Relaxed crystal structures

AgGa4As3Se2 (I-4m2), relaxed in r2SCAN+rVV10:
{"group": "I-4m2", "cell": {"a": 3.979, "c": 29.475}, "sites": [["Ag", "2a", 0, 0, 0], ["Ga", "4e", 0, 0, 0.3937], ["Ga", "4e", 0, 0, 0.202], ["Se", "4f", 0, 0.5, 0.0583], ["As", "4f", 0, 0.5, 0.654], ["As", "2c", 0, 0.5, 0.25]]}

LiGa4As3Se2 (I-4m2), relaxed in r2SCAN+rVV10:
{"group": "I-4m2", "cell": {"a": 3.969, "c": 28.757}, "sites": [["Li", "2a", 0, 0, 0], ["Ga", "4e", 0, 0, 0.3975], ["Ga", "4e", 0, 0, 0.2007], ["Se", "4f", 0, 0.5, 0.0531], ["As", "4f", 0, 0.5, 0.6515], ["As", "2c", 0, 0.5, 0.25]]}

LiIn2Ga2As3Se2 (I-4m2), relaxed in r2SCAN+rVV10:
{"group": "I-4m2", "cell": {"a": 4.102, "c": 29.542}, "sites": [["Li", "2a", 0, 0, 0], ["In", "4e", 0, 0, 0.3971], ["Ga", "4e", 0, 0, 0.2033], ["Se", "4f", 0, 0.5, 0.0491], ["As", "4f", 0, 0.5, 0.6572], ["As", "2c", 0, 0.5, 0.25]]}

HgZnGa3As3Se2 (Cm), relaxed in r2SCAN+rVV10:
{"group": "Im", "cell": {"a": 5.759, "b": 4.019, "c": 20.377, "beta": 90.36}, "sites": [["Ga", "2a", 0, 0, 0], ["Ga", "2a", 0.0066, 0, 0.4004], ["Ga", "2a", 0.0161, 0, 0.5894], ["Zn", "2a", 0.0246, 0, 0.189], ["Hg", "2a", 0.0036, 0, 0.8044], ["As", "2a", 0.7458, 0, 0.4953], ["As", "2a", 0.7557, 0, 0.0972], ["As", "2a", 0.7448, 0, 0.9041], ["Se", "2a", 0.8118, 0, 0.2936], ["Se", "2a", 0.7712, 0, 0.688]]}

HgZnGa2As2Se2 (Pm), relaxed in r2SCAN+rVV10:
{"group": "Pm", "cell": {"a": 5.801, "b": 4.027, "c": 8.176, "beta": 90.38}, "sites": [["Ga", "1b", 0.516, 0.5, 0.225], ["Ga", "1a", 0.0075, 0, 0.9896], ["Zn", "1a", 0.0249, 0, 0.4583], ["Hg", "1b", 0.51, 0.5, 0.7548], ["As", "1a", 0.7547, 0, 0.2285], ["As", "1b", 0.2441, 0.5, 0.9979], ["Se", "1b", 0.2709, 0.5, 0.4675], ["Se", "1a", 0.8138, 0, 0.7218]]}

Cd2Ga3As3Se2 (Imm2), relaxed in r2SCAN+rVV10:
{"group": "Imm2", "cell": {"a": 4.056, "b": 20.807, "c": 5.831}, "sites": [["Cd", "4d", 0, 0.1932, 0], ["Ga", "2a", 0, 0, 0.0166], ["Ga", "4d", 0, 0.4095, 0.0012], ["As", "2b", 0, 0.5, 0.2732], ["As", "4d", 0, 0.0941, 0.2667], ["Se", "4d", 0, 0.3067, 0.2096]]}

HgZnGa3As3Se2 (C2), relaxed in r2SCAN+rVV10:
{"group": "C2", "cell": {"a": 20.772, "b": 5.747, "c": 8.06, "beta": 100.88}, "sites": [["Ga", "2a", 0, 0, 0], ["Ga", "2b", 0, -0.0077, 0.5], ["Ga", "4c", 0.0955, 0.5081, 0.3029], ["Ga", "4c", 0.0931, 0.5084, 0.7879], ["Hg", "4c", 0.1917, -0.0019, 0.1038], ["Zn", "4c", 0.1943, 0.0219, 0.5924], ["As", "4c", 0.0014, 0.2421, 0.2539], ["As", "4c", 0.0933, 0.7335, 0.0454], ["As", "4c", 0.1, 0.7606, 0.5476], ["Se", "4c", 0.2009, 0.2978, 0.3612], ["Se", "4c", 0.193, 0.2754, 0.8357]]}

CdZnGa3As3Se2 (Cm), relaxed in r2SCAN+rVV10:
{"group": "Im", "cell": {"a": 5.749, "b": 4.019, "c": 20.364, "beta": 90.12}, "sites": [["Ga", "2a", 0, 0, 0], ["Ga", "2a", 0.0157, 0, 0.4036], ["Ga", "2a", 0.0162, 0, 0.5905], ["Zn", "2a", 0.0203, 0, 0.1906], ["Cd", "2a", 0.0158, 0, 0.8], ["As", "2a", 0.7469, 0, 0.4969], ["As", "2a", 0.7562, 0, 0.0982], ["As", "2a", 0.7539, 0, 0.9026], ["Se", "2a", 0.813, 0, 0.2966], ["Se", "2a", 0.7691, 0, 0.6896]]}

CdZnGa3As3Se2 (C2), relaxed in r2SCAN+rVV10:
{"group": "C2", "cell": {"a": 20.735, "b": 5.741, "c": 8.058, "beta": 100.96}, "sites": [["Ga", "2a", 0, -0.0015, 0], ["Ga", "2b", 0, 0, 0.5], ["Ga", "4c", 0.0947, 0.5156, 0.2998], ["Ga", "4c", 0.0923, 0.5155, 0.7914], ["Cd", "4c", 0.1969, 0.0167, 0.1041], ["Zn", "4c", 0.1941, 0.0207, 0.5903], ["As", "4c", 0.0014, 0.2461, 0.252], ["As", "4c", 0.0965, 0.7461, 0.0474], ["As", "4c", 0.0993, 0.7628, 0.548], ["Se", "4c", 0.2003, 0.3008, 0.3617], ["Se", "4c", 0.1927, 0.2778, 0.8335]]}

MgHgGa3As3Se2 (Cm), relaxed in r2SCAN+rVV10:
{"group": "Im", "cell": {"a": 5.807, "b": 4.047, "c": 20.703, "beta": 90.41}, "sites": [["Ga", "2a", 0, 0, 0], ["Ga", "2a", 0.0056, 0, 0.4039], ["Ga", "2a", 0.021, 0, 0.5872], ["Mg", "2a", 0.0328, 0, 0.1936], ["Hg", "2a", -0.0011, 0, 0.8077], ["As", "2a", 0.7435, 0, 0.4964], ["As", "2a", 0.7559, 0, 0.095], ["As", "2a", 0.7425, 0, 0.9059], ["Se", "2a", 0.8073, 0, 0.2998], ["Se", "2a", 0.7969, 0, 0.6884]]}

MgHg2ZnGa6As6Se4 (Pm), relaxed in r2SCAN+rVV10:
{"group": "Pm", "cell": {"a": 5.783, "b": 4.033, "c": 20.543, "beta": 90.38}, "sites": [["Ga", "1a", 0, 0, 0], ["Ga", "1b", 0.5162, 0.5, 0.0893], ["Ga", "1a", 0.0087, 0, 0.3968], ["Ga", "1b", 0.5017, 0.5, 0.4951], ["Ga", "1a", 0.0227, 0, 0.5824], ["Ga", "1b", 0.5052, 0.5, 0.9026], ["Zn", "1a", 0.0252, 0, 0.1873], ["Mg", "1b", 0.5336, 0.5, 0.6905], ["Hg", "1b", 0.5063, 0.5, 0.3018], ["Hg", "1a", 0.9978, 0, 0.8053], ["As", "1a", 0.7553, 0, 0.0964], ["As", "1b", 0.2459, 0.5, 0.4], ["As", "1a", 0.7461, 0, 0.4906], ["As", "1b", 0.2583, 0.5, 0.591], ["As", "1a", 0.7432, 0, 0.905], ["As", "1b", 0.245, 0.5, 0.9962], ["Se", "1b", 0.2708, 0.5, 0.1865], ["Se", "1a", 0.8125, 0, 0.291], ["Se", "1a", 0.7988, 0, 0.685], ["Se", "1b", 0.308, 0.5, 0.7977]]}

HgZnGa3As3Se2 (Cc), relaxed in r2SCAN:
{"group": "Cc", "cell": {"a": 20.434, "b": 7.024, "c": 6.668, "beta": 90.29}, "sites": [["Ga", "4a", 0, 0.3276, 0], ["Ga", "4a", 0.4011, 0.3347, 0.0029], ["Ga", "4a", 0.589, 0.3384, 0.0085], ["Zn", "4a", 0.1889, 0.3381, 0.0166], ["Hg", "4a", 0.8035, 0.3178, 1.0109], ["As", "4a", 0.9954, 0.3428, 0.3717], ["As", "4a", 0.4046, 0.343, 0.3694], ["As", "4a", 0.5972, 0.3376, 0.3769], ["Se", "4a", 0.1869, 0.3329, 0.3877], ["Se", "4a", 0.7947, 0.306, 0.4147]]}

HgCdGa3As3Se2 (Cc), relaxed in r2SCAN:
{"group": "Cc", "cell": {"a": 20.944, "b": 7.104, "c": 6.738, "beta": 90.29}, "sites": [["Ga", "4a", 0, 0.3285, 0], ["Ga", "4a", 0.4073, 0.335, 0.0025], ["Ga", "4a", 0.5883, 0.3412, 0.0089], ["Cd", "4a", 0.192, 0.3336, 0.0178], ["Hg", "4a", 0.8105, 0.3184, 0.0104], ["As", "4a", 0.9985, 0.3447, 0.3704], ["As", "4a", 0.408, 0.3453, 0.3676], ["As", "4a", 0.5927, 0.3407, 0.3734], ["Se", "4a", 0.1904, 0.3059, 0.4118], ["Se", "4a", 0.8052, 0.3096, 0.4114]]}

HgZnGa3As3Se2 (Cm), relaxed in r2SCAN:
{"group": "Im", "cell": {"a": 5.784, "b": 4.038, "c": 20.465, "beta": 90.29}, "sites": [["Ga", "2a", 0, 0, 0], ["Ga", "2a", 0.007, 0, 0.4006], ["Ga", "2a", 0.0157, 0, 0.5896], ["Zn", "2a", 0.0235, 0, 0.1889], ["Hg", "2a", 0.0035, 0, 0.8046], ["As", "2a", 0.7459, 0, 0.4955], ["As", "2a", 0.7553, 0, 0.0971], ["As", "2a", 0.7448, 0, 0.9042], ["Se", "2a", 0.8116, 0, 0.294], ["Se", "2a", 0.7702, 0, 0.688]]}

HgZnGa3As3Se2 (P1), relaxed in r2SCAN:
{"group": "P1", "cell": {"a": 10.815, "b": 7.034, "c": 10.244, "alpha": 76.97, "beta": 86.03, "gamma": 70.96}, "sites": [["Ga", "1a", 0, 0, 0], ["Ga", "1a", 0.0001, 0.2346, 0.3338], ["Ga", "1a", -0.0002, 0.4529, 0.6668], ["Ga", "1a", 0.1778, 0.4193, 0.0061], ["Ga", "1a", 0.1783, 0.6341, 0.3391], ["Ga", "1a", 0.1786, 0.8505, 0.6721], ["Ga", "1a", 0.8016, 0.6046, 0.0036], ["Ga", "1a", 0.8014, 0.8278, 0.3353], ["Ga", "1a", 0.8024, 0.0439, 0.6674], ["Zn", "1a", 0.3782, 0.8155, 0.0121], ["Zn", "1a", 0.3781, 0.03, 0.3437], ["Zn", "1a", 0.3777, 0.2489, 0.6757], ["Hg", "1a", 0.6056, 0.1845, 0.0022], ["Hg", "1a", 0.6085, 0.4291, 0.3414], ["Hg", "1a", 0.607, 0.6564, 0.6728], ["As", "1a", 0.9907, 0.9378, 0.2483], ["As", "1a", 0.9912, 0.1559, 0.5813], ["As", "1a", 0.9903, 0.3623, 0.9153], ["As", "1a", 0.1943, 0.3295, 0.2523], ["As", "1a", 0.194, 0.5478, 0.5843], ["As", "1a", 0.1944, 0.7636, 0.9183], ["As", "1a", 0.8081, 0.5288, 0.2493], ["As", "1a", 0.8089, 0.7473, 0.579], ["As", "1a", 0.8099, 0.9517, 0.9126], ["Se", "1a", 0.3756, 0.7291, 0.26], ["Se", "1a", 0.3745, 0.9486, 0.5908], ["Se", "1a", 0.3727, 0.1755, 0.9241], ["Se", "1a", 0.5885, 0.0893, 0.2724], ["Se", "1a", 0.5893, 0.3107, 0.6093], ["Se", "1a", 0.5897, 0.5894, 0.9431]]}

HgZnGa3As3Se2 (P1), relaxed in r2SCAN+rVV10:
{"group": "P1", "cell": {"a": 10.768, "b": 7.001, "c": 10.199, "alpha": 76.98, "beta": 86.06, "gamma": 70.95}, "sites": [["Ga", "1a", 0, 0, 0], ["Ga", "1a", 0.0001, 0.2353, 0.3339], ["Ga", "1a", -0.0002, 0.4534, 0.6668], ["Ga", "1a", 0.1774, 0.4197, 0.0061], ["Ga", "1a", 0.1778, 0.6347, 0.3392], ["Ga", "1a", 0.1782, 0.851, 0.6722], ["Ga", "1a", 0.8012, 0.6048, 0.0036], ["Ga", "1a", 0.801, 0.8287, 0.3351], ["Ga", "1a", 0.802, 0.0447, 0.6673], ["Zn", "1a", 0.3781, 0.8161, 0.0126], ["Zn", "1a", 0.3781, 0.03, 0.3441], ["Zn", "1a", 0.3776, 0.2483, 0.6761], ["Hg", "1a", 0.6053, 0.1851, 0.0028], ["Hg", "1a", 0.608, 0.4303, 0.3421], ["Hg", "1a", 0.6068, 0.6563, 0.6734], ["As", "1a", 0.9902, 0.9389, 0.2481], ["As", "1a", 0.9908, 0.1567, 0.5812], ["As", "1a", 0.9899, 0.3624, 0.9152], ["As", "1a", 0.1945, 0.3298, 0.2523], ["As", "1a", 0.1943, 0.5479, 0.5843], ["As", "1a", 0.1946, 0.7637, 0.9184], ["As", "1a", 0.8078, 0.5293, 0.2492], ["As", "1a", 0.8086, 0.7477, 0.5789], ["As", "1a", 0.8096, 0.9521, 0.9125], ["Se", "1a", 0.3755, 0.7292, 0.2604], ["Se", "1a", 0.3745, 0.9483, 0.5911], ["Se", "1a", 0.3727, 0.1758, 0.9244], ["Se", "1a", 0.5878, 0.0905, 0.2727], ["Se", "1a", 0.5886, 0.3113, 0.6096], ["Se", "1a", 0.589, 0.5898, 0.9434]]}

HgZnGa3As3Se2 (Pmn21), relaxed in r2SCAN+rVV10:
{"group": "Pmn2_1", "cell": {"a": 4.024, "b": 20.351, "c": 5.756}, "sites": [["Zn", "2a", 0, 0.0493, 0.025], ["Hg", "2a", 0, 0.8403, -0.0187], ["Ga", "2a", 0, 0.257, -0.0128], ["Ga", "2a", 0, 0.6437, -0.0203], ["Ga", "2a", 0, 0.4497, -0.0211], ["Se", "2a", 0, 0.956, 0.7605], ["Se", "2a", 0, 0.1509, 0.7925], ["As", "2a", 0, 0.739, 0.7251], ["As", "2a", 0, 0.3523, 0.7251], ["As", "2a", 0, 0.547, 0.7264]]}

HgZnGa3As3Se2 (Pca21), relaxed in r2SCAN+rVV10:
{"group": "Pca2_1", "cell": {"a": 6.996, "b": 20.305, "c": 6.645}, "sites": [["Zn", "4a", 0.5959, 0.0499, 0.025], ["Hg", "4a", 0.0611, 0.1582, 0.0074], ["Ga", "4a", 0.5846, 0.2578, 0.0014], ["Ga", "4a", 0.08, 0.3563, -0.0016], ["Ga", "4a", 0.5805, 0.4496, -0.0025], ["Se", "4a", 0.5841, 0.0428, 0.3896], ["Se", "4a", 0.0599, 0.1522, 0.4126], ["As", "4a", 0.593, 0.2617, 0.3677], ["As", "4a", 0.0913, 0.3526, 0.3695], ["As", "4a", 0.5886, 0.4531, 0.3702]]}

HgZnGa3As3Se2 (R3m), relaxed in r2SCAN+rVV10:
{"group": "R3m", "cell": {"a": 4.027, "c": 50.362}, "sites": [["Hg", "3a", 0, 0, 0], ["Ga", "3a", 0, 0, 0.3991], ["Ga", "3a", 0, 0, 0.7971], ["Ga", "3a", 0, 0, 0.1948], ["Zn", "3a", 0, 0, 0.5938], ["As", "3a", 0, 0, 0.0505], ["As", "3a", 0, 0, 0.4482], ["As", "3a", 0, 0, 0.8461], ["Se", "3a", 0, 0, 0.2433], ["Se", "3a", 0, 0, 0.6408]]}
